Relaxed structures: F-43m ZnTe(110) on Fm-3m Mg2Ge(110)

1 cell of ZnTe(110) on 1 of Mg2Ge(110), with [1-10] along [1-10]; the film is strained by +4.2% and +4.2% in the plane and −2.4% along its normal. The learned potential PET-MAD placed the film on the substrate, for up to three pairs of terminations. DFT then relaxed up to 6 Å on each side of the interface, with the rest of the substrate held and the rest of the film rigid, and the same atoms of each slab alone.

The interface (10 Ge, 20 Mg, 9 Te and 9 Zn atoms), relaxed in r2SCAN+rVV10:
48
Lattice="4.4848 0 0 0 6.3425 0 0 0 53.76" pbc="T T F"
Ge 2.243 3.172 7.223
Mg 0.001 1.714 7.316
Mg 0.001 4.628 7.318
Ge 0 0 9.438
Mg 2.243 1.612 9.47
Mg 2.244 4.731 9.469
Mg 0 1.586 11.736
Ge 2.242 3.171 11.736
Mg 0 4.757 11.736
Ge 0 0 13.978
Mg 2.242 1.586 13.978
Mg 2.242 4.757 13.978
Mg 0 1.586 16.221
Ge 2.242 3.171 16.221
Mg 0 4.757 16.221
Ge 0 0 18.463
Mg 2.242 1.586 18.463
Mg 2.242 4.757 18.463
Mg 0 1.586 20.706
Ge 2.242 3.171 20.706
Mg 0 4.757 20.706
Mg 2.241 1.586 22.947
Mg 2.241 4.76 22.948
Ge 4.484 6.339 22.945
Mg 4.483 1.592 25.17
Ge 2.24 3.189 25.208
Mg 4.483 4.751 25.195
Mg 2.239 1.431 27.265
Ge 4.482 6.286 27.41
Mg 2.24 4.701 27.547
Zn 4.478 1.221 29.511
Te 2.235 2.872 29.763
Te 4.476 6.072 31.749
Zn 2.233 4.596 31.838
Zn 4.475 1.367 33.844
Te 2.233 2.892 33.872
Zn 2.233 4.542 35.957
Te 4.476 6.073 35.957
Zn 4.476 1.37 38.058
Te 2.233 2.901 38.057
Zn 2.233 4.542 40.158
Te 4.476 6.073 40.158
Zn 4.476 1.381 42.239
Te 2.232 2.916 42.265
Zn 2.231 4.55 44.405
Te 4.472 6.07 44.351
Zn 4.471 1.845 45.877
Te 2.231 3.028 46.56

The strained slab of F-43m ZnTe(110) alone (9 Te and 9 Zn atoms), relaxed in r2SCAN+rVV10:
18
Lattice="4.4848 0 0 0 6.3425 0 0 0 30.24" pbc="T T F"
Te 2.23 3.026 6.618
Zn 4.471 1.845 7.302
Zn 2.231 4.551 8.773
Te 4.471 6.07 8.829
Zn 4.475 1.384 10.939
Te 2.231 2.92 10.913
Zn 2.233 4.544 13.019
Te 4.475 6.075 13.019
Zn 4.476 1.373 15.12
Te 2.233 2.904 15.119
Zn 2.233 4.544 17.22
Te 4.475 6.075 17.22
Zn 4.476 1.383 19.301
Te 2.232 2.918 19.327
Te 4.471 6.072 21.413
Zn 2.231 4.552 21.467
Zn 4.471 1.847 22.939
Te 2.23 3.03 23.622
